Relaxed structures: R-3m NaInSe2(10-14) on Imma Zn2SnO4(010) [spinel (110)]

3 cells of NaInSe2(10-14) on 2 of Zn2SnO4(010), with [20-2-1] along [001]; the film is strained by +4.5% and +0.2% in the plane and −1.1% along its normal. The learned potential PET-MAD placed the film on the substrate, for up to three pairs of terminations. DFT then relaxed up to 6 Å on each side of the interface, with the rest of the substrate held and the rest of the film rigid, and the same atoms of each slab alone.

The interface (24 In, 24 Na, 128 O, 48 Se, 32 Sn and 64 Zn atoms), relaxed in r2SCAN+rVV10:
320
Lattice="0 8.6596 0 -11.9688 0 0 0 0 60.48" pbc="T T F"
O -10.431 4.571 7.432
O -7.521 4.571 7.43
O -4.446 4.571 7.432
O -1.537 4.571 7.43
O -10.515 8.418 7.43
O -7.44 8.416 7.431
O -4.531 8.418 7.43
O -1.456 8.416 7.431
Zn -10.473 6.496 7.669
Zn -7.479 6.494 7.667
Zn -4.488 6.496 7.669
Zn -1.495 6.494 7.667
Zn -8.977 0.754 7.861
Zn -2.993 0.754 7.861
Zn -11.968 3.574 7.862
Zn -5.983 3.574 7.862
Sn -5.984 0.033 8.822
Sn 0 0.033 8.822
Sn -8.975 4.294 8.822
Sn -2.99 4.294 8.822
O -5.986 2.065 9.007
O -0.001 2.065 9.007
O -8.978 2.263 9.008
O -2.993 2.263 9.008
O -8.976 6.356 8.98
O -2.991 6.356 8.98
O -5.984 6.633 8.981
O 0.001 6.633 8.981
O -10.578 0.06 10.468
O -7.376 0.06 10.468
O -4.593 0.06 10.468
O -1.391 0.06 10.468
Zn -10.473 2.165 10.522
Zn -7.481 2.165 10.522
Zn -4.488 2.165 10.522
Zn -1.496 2.165 10.522
O -10.368 4.268 10.468
O -7.584 4.269 10.469
O -4.384 4.268 10.468
O -1.6 4.269 10.469
Zn -5.984 5.482 10.556
Zn 0 5.482 10.556
Zn -8.976 7.506 10.555
Zn -2.992 7.506 10.555
O -5.986 2.042 11.948
O -0.002 2.042 11.948
O -8.978 2.287 11.949
O -2.993 2.287 11.949
Sn -5.984 0 12.028
Sn 0 0 12.028
Sn -8.977 4.33 12.028
Sn -2.992 4.33 12.028
O -8.977 6.368 12.133
O -2.992 6.368 12.133
O -5.984 6.622 12.133
O 0 6.622 12.133
Zn -8.977 1.222 13.587
Zn -2.992 1.222 13.587
Zn -5.984 3.108 13.587
Zn 0 3.108 13.587
O -10.376 4.335 13.587
O -7.577 4.335 13.587
O -4.391 4.335 13.587
O -1.593 4.335 13.587
Zn -10.473 6.495 13.587
Zn -7.481 6.495 13.587
Zn -4.488 6.495 13.587
Zn -1.496 6.495 13.587
O -10.57 8.654 13.587
O -7.384 8.654 13.587
O -4.585 8.654 13.587
O -1.399 8.654 13.587
O -8.977 6.368 15.04
O -2.992 6.368 15.04
O -5.984 6.622 15.04
O 0 6.622 15.04
Sn -5.984 0 15.146
Sn 0 0 15.146
Sn -8.977 4.33 15.146
Sn -2.992 4.33 15.146
O -5.984 2.038 15.251
O 0 2.038 15.251
O -8.977 2.292 15.251
O -2.992 2.292 15.251
O -10.57 0.006 16.705
O -7.384 0.006 16.705
O -4.585 0.006 16.705
O -1.399 0.006 16.705
Zn -10.473 2.165 16.705
Zn -7.481 2.165 16.705
Zn -4.488 2.165 16.705
Zn -1.496 2.165 16.705
O -10.376 4.324 16.705
O -7.577 4.324 16.705
O -4.391 4.324 16.705
O -1.593 4.324 16.705
Zn -5.984 5.552 16.705
Zn 0 5.552 16.705
Zn -8.977 7.438 16.705
Zn -2.992 7.438 16.705
O -5.984 2.038 18.158
O 0 2.038 18.158
O -8.977 2.292 18.158
O -2.992 2.292 18.158
Sn -5.984 0 18.264
Sn 0 0 18.264
Sn -8.977 4.33 18.264
Sn -2.992 4.33 18.264
O -8.977 6.368 18.369
O -2.992 6.368 18.369
O -5.984 6.622 18.369
O 0 6.622 18.369
Zn -8.977 1.222 19.823
Zn -2.992 1.222 19.823
Zn -5.984 3.108 19.823
Zn 0 3.108 19.823
O -10.376 4.335 19.823
O -7.577 4.335 19.823
O -4.391 4.335 19.823
O -1.593 4.335 19.823
Zn -10.473 6.495 19.823
Zn -7.481 6.495 19.823
Zn -4.488 6.495 19.823
Zn -1.496 6.495 19.823
O -10.57 8.654 19.823
O -7.384 8.654 19.823
O -4.585 8.654 19.823
O -1.399 8.654 19.823
O -8.977 6.368 21.276
O -2.992 6.368 21.276
O -5.984 6.622 21.276
O 0 6.622 21.276
Sn -5.984 0 21.382
Sn 0 0 21.382
Sn -8.977 4.33 21.382
Sn -2.992 4.33 21.382
O -5.984 2.038 21.487
O 0 2.038 21.487
O -8.977 2.292 21.487
O -2.992 2.292 21.487
O -10.57 0.006 22.941
O -7.384 0.006 22.941
O -4.585 0.006 22.941
O -1.399 0.006 22.941
Zn -10.473 2.165 22.941
Zn -7.481 2.165 22.941
Zn -4.488 2.165 22.941
Zn -1.496 2.165 22.941
O -10.376 4.324 22.941
O -7.577 4.324 22.941
O -4.391 4.324 22.941
O -1.593 4.324 22.941
Zn -5.984 5.552 22.941
Zn 0 5.552 22.941
Zn -8.977 7.438 22.941
Zn -2.992 7.438 22.941
O -5.984 2.038 24.394
O 0 2.038 24.394
O -8.977 2.292 24.394
O -2.992 2.292 24.394
Sn -5.984 0 24.5
Sn 0 0 24.5
Sn -8.977 4.33 24.5
Sn -2.992 4.33 24.5
O -8.977 6.368 24.605
O -2.992 6.368 24.605
O -5.984 6.622 24.605
O 0 6.622 24.605
O -10.57 0.004 26.045
O -1.414 0.008 26.043
Zn -8.964 1.213 26.046
Zn -0.008 3.112 26.047
O -10.38 4.328 26.039
O -7.564 4.323 26.038
O -4.584 0.002 26.064
Zn -3.006 1.248 26.083
Zn -5.975 3.08 26.081
O -4.389 4.325 26.065
O -1.602 4.333 26.062
Zn -10.474 6.497 26.053
Zn -7.479 6.501 26.054
Zn -4.486 6.496 26.053
Zn -1.501 6.494 26.058
O -7.372 8.655 26.062
O -8.975 6.332 27.484
O -3 6.351 27.511
O -5.976 6.636 27.492
O -0.006 6.657 27.486
Sn -5.973 0.013 27.63
Sn -0.015 0.038 27.575
Sn -8.967 4.29 27.565
Sn -2.997 4.311 27.621
O -0.02 2.063 27.72
O -8.957 2.266 27.715
O -5.962 2.037 27.766
O -3.007 2.287 27.784
O -10.576 0.006 29.117
O -10.367 4.326 29.114
O -7.519 4.334 29.103
Zn -11.923 5.569 29.134
Zn -5.97 5.581 29.133
Zn -9.019 7.428 29.123
O -1.452 8.652 29.131
Zn -7.498 2.092 29.23
Zn -10.473 2.164 29.183
Zn -1.454 2.249 29.247
O -4.377 4.402 29.209
O -1.572 4.393 29.17
Zn -3.021 7.428 29.154
O -7.407 8.595 29.157
O -4.617 8.587 29.231
Zn -4.475 2.133 29.326
O -11.929 1.888 30.624
O -6.023 1.865 30.633
O -9.021 2.438 30.605
Sn -8.883 4.407 30.592
Sn -0.069 8.568 30.612
O -2.921 2.5 30.668
Sn -2.988 4.483 30.718
O -9.118 6.343 30.779
O -11.769 6.631 30.786
Sn -6.063 8.526 30.772
O -2.749 6.445 30.892
O -6.081 6.519 30.868
Na -10.422 2.166 32.445
In -10.38 6.53 32.572
Na -2.336 2.027 32.784
Na -6.341 2.309 32.817
Se -8.163 8.434 32.787
Se -4.352 4.5 33.043
Se -0.459 4.629 32.994
In -6.397 6.346 32.997
In -2.4 6.708 33.012
Se -4.433 8.506 32.977
Se -8.311 4.412 33.13
Se -0.366 8.535 33.194
Se -10.289 6.472 35.576
Na -8.324 0.22 35.675
In -0.343 4.561 35.736
Se -6.325 6.372 35.724
Se -2.397 6.505 35.747
Na -4.407 0.233 35.829
Se -10.335 2.587 35.9
Se -6.355 2.59 35.918
Se -2.345 2.584 35.909
In -8.39 4.537 35.942
In -4.311 4.49 35.893
Na -0.303 0.208 35.975
Se -8.338 4.537 38.583
Se -4.349 4.537 38.583
Se -0.359 4.537 38.583
In -10.333 2.57 38.673
In -6.343 2.57 38.673
In -2.354 2.57 38.673
Na -10.333 6.899 38.673
Na -6.343 6.899 38.673
Na -2.354 6.899 38.673
Se -8.338 0.603 38.763
Se -4.348 0.603 38.763
Se -0.359 0.603 38.763
Se -10.333 2.541 41.419
Se -6.343 2.541 41.419
Se -2.354 2.541 41.419
In -8.338 0.573 41.509
In -4.348 0.573 41.509
In -0.359 0.573 41.509
Na -8.338 4.903 41.509
Na -4.348 4.903 41.509
Na -0.359 4.903 41.509
Se -10.333 7.266 41.599
Se -6.343 7.266 41.599
Se -2.354 7.266 41.599
Se -8.338 0.545 44.256
Se -4.349 0.545 44.256
Se -0.359 0.545 44.256
Na -10.333 2.906 44.346
Na -6.343 2.906 44.346
Na -2.354 2.906 44.346
In -10.333 7.237 44.346
In -6.343 7.237 44.346
In -2.354 7.237 44.346
Se -8.338 5.269 44.435
Se -4.348 5.269 44.435
Se -0.359 5.269 44.435
Se -10.333 7.208 47.092
Se -6.343 7.208 47.092
Se -2.354 7.208 47.092
Na -8.338 0.91 47.182
Na -4.348 0.91 47.182
Na -0.359 0.91 47.182
In -8.338 5.24 47.182
In -4.348 5.24 47.182
In -0.359 5.24 47.182
Se -10.333 3.273 47.272
Se -6.343 3.273 47.272
Se -2.354 3.273 47.272
Se -8.338 5.192 49.947
Se -4.348 5.192 49.947
Se -0.358 5.192 49.947
Se -8.339 1.281 49.964
Se -4.349 1.281 49.964
Se -0.36 1.281 49.964
In -10.333 3.253 50.038
In -6.343 3.253 50.038
In -2.354 3.253 50.038
Na -10.332 7.565 50.085
Na -6.343 7.565 50.085
Na -2.353 7.565 50.085
In -8.333 1.086 52.6
In -4.343 1.086 52.6
In -0.354 1.086 52.6
Se -10.336 3.073 52.786
Se -6.346 3.073 52.786
Se -2.356 3.073 52.786
Na -8.33 5.548 52.874
Na -4.34 5.548 52.874
Na -0.351 5.548 52.874
Se -10.326 7.981 53.069
Se -6.337 7.981 53.069
Se -2.347 7.981 53.069

The strained slab of R-3m NaInSe2(10-14) alone (24 In, 24 Na and 48 Se atoms), relaxed in r2SCAN+rVV10:
96
Lattice="0 8.6596 0 -11.9688 0 0 0 0 33.6" pbc="T T F"
Se -4.347 8.445 6.66
Se -8.339 8.454 6.668
Se -0.358 8.45 6.666
Na -10.331 2.209 6.853
Na -6.337 2.22 6.852
Na -2.336 2.214 6.854
Se -8.343 4.705 6.944
Se -4.354 4.696 6.947
Se -0.364 4.703 6.943
In -10.333 6.689 7.131
In -6.344 6.685 7.128
In -2.355 6.684 7.129
Na -8.336 0.208 9.644
Na -4.354 0.209 9.642
Na -0.365 0.211 9.645
In -8.341 4.529 9.688
In -4.351 4.526 9.688
In -0.361 4.528 9.688
Se -10.337 2.589 9.773
Se -6.349 2.588 9.774
Se -2.357 2.586 9.774
Se -10.335 6.503 9.765
Se -6.345 6.502 9.765
Se -2.356 6.501 9.765
In -10.335 2.542 12.544
In -6.346 2.542 12.544
In -2.356 2.542 12.544
Se -8.341 4.51 12.455
Se -4.351 4.51 12.455
Se -0.362 4.51 12.455
Na -10.335 6.872 12.544
Na -6.346 6.872 12.544
Na -2.356 6.872 12.544
Se -8.341 0.575 12.634
Se -4.351 0.575 12.634
Se -0.362 0.575 12.634
Se -10.336 2.513 15.291
Se -6.346 2.513 15.291
Se -2.357 2.513 15.291
In -8.341 0.545 15.381
In -4.351 0.545 15.381
In -0.361 0.545 15.381
Na -8.341 4.875 15.381
Na -4.351 4.875 15.381
Na -0.361 4.875 15.381
Se -10.336 7.238 15.471
Se -6.346 7.238 15.471
Se -2.356 7.238 15.471
Se -8.341 0.517 18.128
Se -4.351 0.517 18.128
Se -0.362 0.517 18.128
Na -10.335 2.879 18.217
Na -6.346 2.879 18.217
Na -2.356 2.879 18.217
In -10.335 7.209 18.217
In -6.346 7.209 18.217
In -2.356 7.209 18.217
Se -8.341 5.241 18.307
Se -4.351 5.241 18.307
Se -0.362 5.241 18.307
Se -10.336 7.18 20.964
Se -6.346 7.18 20.964
Se -2.357 7.18 20.964
Na -8.341 0.882 21.054
Na -4.351 0.882 21.054
Na -0.361 0.882 21.054
Se -10.336 3.245 21.144
Se -6.346 3.245 21.144
Se -2.356 3.245 21.144
In -8.341 5.212 21.054
In -4.351 5.212 21.054
In -0.361 5.212 21.054
Se -8.342 1.253 23.836
Se -4.352 1.253 23.836
Se -0.363 1.253 23.836
Se -8.34 5.165 23.819
Se -4.351 5.165 23.819
Se -0.361 5.165 23.819
In -10.336 3.225 23.91
In -6.346 3.225 23.91
In -2.356 3.225 23.91
Na -10.335 7.537 23.957
Na -6.345 7.537 23.957
Na -2.356 7.537 23.957
In -8.336 1.058 26.472
In -4.346 1.058 26.472
In -0.356 1.058 26.472
Se -10.338 3.045 26.657
Se -6.349 3.045 26.657
Se -2.359 3.045 26.657
Na -8.333 5.52 26.746
Na -4.343 5.52 26.746
Na -0.354 5.52 26.746
Se -10.329 7.953 26.94
Se -6.339 7.953 26.94
Se -2.35 7.953 26.94

The interface (24 In, 24 Na, 128 O, 48 Se, 32 Sn and 64 Zn atoms), relaxed in r2SCAN+rVV10:
320
Lattice="0 8.6596 0 -11.9688 0 0 0 0 60.48" pbc="T T F"
O -11.963 2.157 7.401
O -8.974 2.173 7.396
O -5.979 2.157 7.401
O -2.989 2.173 7.396
O -8.975 6.004 7.491
O -2.99 6.004 7.491
O -11.964 6.984 7.494
O -5.98 6.984 7.494
Sn -11.966 0.271 7.638
Sn -5.982 0.271 7.638
Sn -8.976 4.059 7.637
Sn -2.991 4.059 7.637
Zn -10.467 6.497 8.877
Zn -7.476 6.492 8.875
Zn -4.483 6.497 8.877
Zn -1.492 6.492 8.875
O -10.53 0.024 9.114
O -7.42 0.022 9.111
O -4.546 0.024 9.114
O -1.435 0.022 9.111
Zn -8.974 1.258 9.13
Zn -2.99 1.258 9.13
Zn -5.984 3.07 9.133
Zn 0.001 3.07 9.133
O -10.412 4.306 9.112
O -7.54 4.306 9.113
O -4.428 4.306 9.112
O -1.555 4.306 9.113
O -8.978 6.412 10.429
O -2.993 6.412 10.429
O -5.986 6.577 10.429
O -0.001 6.577 10.429
Sn -8.976 4.396 10.653
Sn -2.992 4.396 10.653
Sn -5.984 8.593 10.652
Sn 0 8.593 10.652
O -5.984 1.984 10.768
O 0 1.984 10.768
O -8.976 2.345 10.765
O -2.991 2.345 10.765
Zn -10.47 2.163 12.183
Zn -7.478 2.166 12.184
Zn -4.486 2.163 12.183
Zn -1.494 2.166 12.184
O -10.379 4.351 12.193
O -7.573 4.352 12.194
O -4.394 4.351 12.193
O -1.589 4.352 12.194
Zn -5.984 5.582 12.152
Zn 0.001 5.582 12.152
Zn -8.976 7.408 12.153
Zn -2.992 7.408 12.153
O -10.567 8.638 12.193
O -7.386 8.639 12.193
O -4.582 8.638 12.193
O -1.402 8.639 12.193
O -5.984 2.038 13.636
O 0 2.038 13.636
O -8.977 2.292 13.636
O -2.992 2.292 13.636
Sn -5.984 0 13.741
Sn 0 0 13.741
Sn -8.977 4.33 13.741
Sn -2.992 4.33 13.741
O -8.977 6.368 13.847
O -2.992 6.368 13.847
O -5.984 6.622 13.847
O 0 6.622 13.847
Zn -8.977 1.222 15.3
Zn -2.992 1.222 15.3
Zn -5.984 3.108 15.3
Zn 0 3.108 15.3
O -10.376 4.335 15.3
O -7.577 4.335 15.3
O -4.391 4.335 15.3
O -1.593 4.335 15.3
Zn -10.473 6.495 15.3
Zn -7.481 6.495 15.3
Zn -4.488 6.495 15.3
Zn -1.496 6.495 15.3
O -10.57 8.654 15.3
O -7.384 8.654 15.3
O -4.585 8.654 15.3
O -1.399 8.654 15.3
O -8.977 6.368 16.754
O -2.992 6.368 16.754
O -5.984 6.622 16.754
O 0 6.622 16.754
Sn -5.984 0 16.859
Sn 0 0 16.859
Sn -8.977 4.33 16.859
Sn -2.992 4.33 16.859
O -5.984 2.038 16.965
O 0 2.038 16.965
O -8.977 2.292 16.965
O -2.992 2.292 16.965
O -10.57 0.006 18.418
O -7.384 0.006 18.418
O -4.585 0.006 18.418
O -1.399 0.006 18.418
Zn -10.473 2.165 18.418
Zn -7.481 2.165 18.418
Zn -4.488 2.165 18.418
Zn -1.496 2.165 18.418
O -10.376 4.324 18.418
O -7.577 4.324 18.418
O -4.391 4.324 18.418
O -1.593 4.324 18.418
Zn -5.984 5.552 18.418
Zn 0 5.552 18.418
Zn -8.977 7.438 18.418
Zn -2.992 7.438 18.418
O -5.984 2.038 19.872
O 0 2.038 19.872
O -8.977 2.292 19.872
O -2.992 2.292 19.872
Sn -5.984 0 19.977
Sn 0 0 19.977
Sn -8.977 4.33 19.977
Sn -2.992 4.33 19.977
O -8.977 6.368 20.083
O -2.992 6.368 20.083
O -5.984 6.622 20.083
O 0 6.622 20.083
Zn -8.977 1.222 21.536
Zn -2.992 1.222 21.536
Zn -5.984 3.108 21.536
Zn 0 3.108 21.536
O -10.376 4.335 21.536
O -7.577 4.335 21.536
O -4.391 4.335 21.536
O -1.593 4.335 21.536
Zn -10.473 6.495 21.536
Zn -7.481 6.495 21.536
Zn -4.488 6.495 21.536
Zn -1.496 6.495 21.536
O -10.57 8.654 21.536
O -7.384 8.654 21.536
O -4.585 8.654 21.536
O -1.399 8.654 21.536
O -8.977 6.368 22.99
O -2.992 6.368 22.99
O -5.984 6.622 22.99
O 0 6.622 22.99
Sn -5.984 0 23.095
Sn 0 0 23.095
Sn -8.977 4.33 23.095
Sn -2.992 4.33 23.095
O -5.984 2.038 23.201
O 0 2.038 23.201
O -8.977 2.292 23.201
O -2.992 2.292 23.201
O -10.57 0.006 24.654
O -7.384 0.006 24.654
O -4.585 0.006 24.654
O -1.399 0.006 24.654
Zn -10.473 2.165 24.654
Zn -7.481 2.165 24.654
Zn -4.488 2.165 24.654
Zn -1.496 2.165 24.654
O -10.376 4.324 24.654
O -7.577 4.324 24.654
O -4.391 4.324 24.654
O -1.593 4.324 24.654
Zn -5.984 5.552 24.654
Zn 0 5.552 24.654
Zn -8.977 7.438 24.654
Zn -2.992 7.438 24.654
O -11.96 2.039 26.101
O -5.992 2.039 26.1
O -8.977 2.3 26.124
O -2.992 2.283 26.071
Sn -11.957 0.007 26.224
Sn -5.995 0.007 26.223
Sn -8.977 4.33 26.249
Sn -2.992 4.318 26.183
O -8.977 6.37 26.32
O -2.991 6.354 26.275
O -11.944 6.626 26.296
O -6.008 6.626 26.295
Zn -2.99 1.15 27.657
Zn -11.921 3.145 27.725
Zn -6.03 3.147 27.723
O -4.404 4.329 27.713
O -1.579 4.328 27.714
Zn -4.514 6.475 27.669
Zn -1.468 6.475 27.671
Zn -8.977 1.201 27.761
O -10.348 4.377 27.833
O -7.603 4.378 27.831
Zn -10.455 6.502 27.759
Zn -7.497 6.502 27.757
O -10.57 8.638 27.789
O -7.383 8.639 27.786
O -4.6 8.619 27.77
O -1.383 8.618 27.773
O -2.991 6.313 29.078
O -5.977 6.615 29.178
O -0.006 6.613 29.183
O -2.988 2.231 29.292
Sn -2.991 4.281 29.256
O -8.975 6.402 29.282
O -11.94 2.039 29.358
O -6.012 2.04 29.355
O -8.976 2.362 29.399
Sn -11.95 8.632 29.414
Sn -6.002 8.634 29.409
Sn -8.973 4.405 29.5
Zn -2.995 7.837 30.133
Zn -4.499 2.141 30.64
Zn -1.481 2.141 30.644
Zn -5.808 5.391 30.623
Zn -0.169 5.391 30.631
Zn -10.454 2.146 30.719
Zn -7.497 2.147 30.718
O -4.487 0.144 30.768
O -1.502 0.143 30.768
O -10.529 0.166 30.846
O -7.419 0.166 30.844
O -4.324 4.147 30.756
O -1.661 4.15 30.765
Zn -8.973 7.644 30.793
O -10.542 4.197 30.895
O -7.401 4.198 30.892
In -2.977 4.415 32.71
Na -2.953 0.114 32.834
Se -5.046 6.239 32.895
Se -0.901 6.24 32.903
Se -8.958 6.418 33.019
Na -11.183 8.616 32.996
Na -6.706 8.622 32.974
Se -8.952 2.329 33.094
Se -5.021 2.437 33.145
Se -0.901 2.431 33.139
In -10.813 4.409 33.14
In -7.1 4.407 33.139
Se -2.965 4.29 35.732
Se -10.896 4.252 35.832
Se -7.005 4.255 35.831
Na -4.95 6.613 35.833
Na -0.981 6.612 35.838
Se -2.964 0.367 35.926
In -8.949 2.253 35.913
In -4.92 2.36 35.899
In -1.009 2.359 35.896
Na -8.948 6.72 35.886
Se -10.97 0.374 35.965
Se -6.927 0.375 35.961
Se -8.949 2.311 38.624
Se -4.96 2.311 38.624
Se -0.97 2.311 38.624
In -10.944 0.343 38.714
In -6.954 0.343 38.714
In -2.965 0.343 38.714
Na -10.944 4.673 38.714
Na -6.954 4.673 38.714
Na -2.965 4.673 38.714
Se -8.949 7.036 38.804
Se -4.959 7.036 38.804
Se -0.97 7.036 38.804
Se -10.944 0.314 41.461
Se -6.954 0.314 41.461
Se -2.965 0.314 41.461
Na -8.949 2.676 41.551
Na -4.959 2.676 41.551
Na -0.97 2.676 41.551
Se -10.944 5.039 41.641
Se -6.954 5.039 41.641
Se -2.965 5.039 41.641
In -8.949 7.006 41.551
In -4.959 7.006 41.551
In -0.97 7.006 41.551
Se -8.949 6.978 44.297
Se -4.96 6.978 44.297
Se -0.97 6.978 44.297
Na -10.944 0.68 44.387
Na -6.954 0.68 44.387
Na -2.965 0.68 44.387
In -10.944 5.01 44.387
In -6.954 5.01 44.387
In -2.965 5.01 44.387
Se -8.949 3.043 44.477
Se -4.959 3.043 44.477
Se -0.97 3.043 44.477
Se -10.944 4.981 47.134
Se -6.954 4.981 47.134
Se -2.965 4.981 47.134
In -8.949 3.013 47.224
In -4.959 3.013 47.224
In -0.97 3.013 47.224
Na -8.949 7.343 47.224
Na -4.959 7.343 47.224
Na -0.97 7.343 47.224
Se -10.944 1.046 47.313
Se -6.954 1.046 47.313
Se -2.965 1.046 47.313
Se -8.949 2.966 49.988
Se -4.959 2.966 49.988
Se -0.969 2.966 49.988
Se -8.95 7.714 50.006
Se -4.96 7.714 50.006
Se -0.971 7.714 50.006
In -10.944 1.026 50.08
In -6.954 1.026 50.08
In -2.965 1.026 50.08
Na -10.943 5.339 50.126
Na -6.954 5.339 50.126
Na -2.964 5.339 50.126
In -8.944 7.519 52.642
In -4.954 7.519 52.642
In -0.965 7.519 52.642
Se -10.947 0.847 52.827
Se -6.957 0.847 52.827
Se -2.967 0.847 52.827
Na -8.941 3.322 52.915
Na -4.951 3.322 52.915
Na -0.962 3.322 52.915
Se -10.937 5.754 53.11
Se -6.948 5.754 53.11
Se -2.958 5.754 53.11
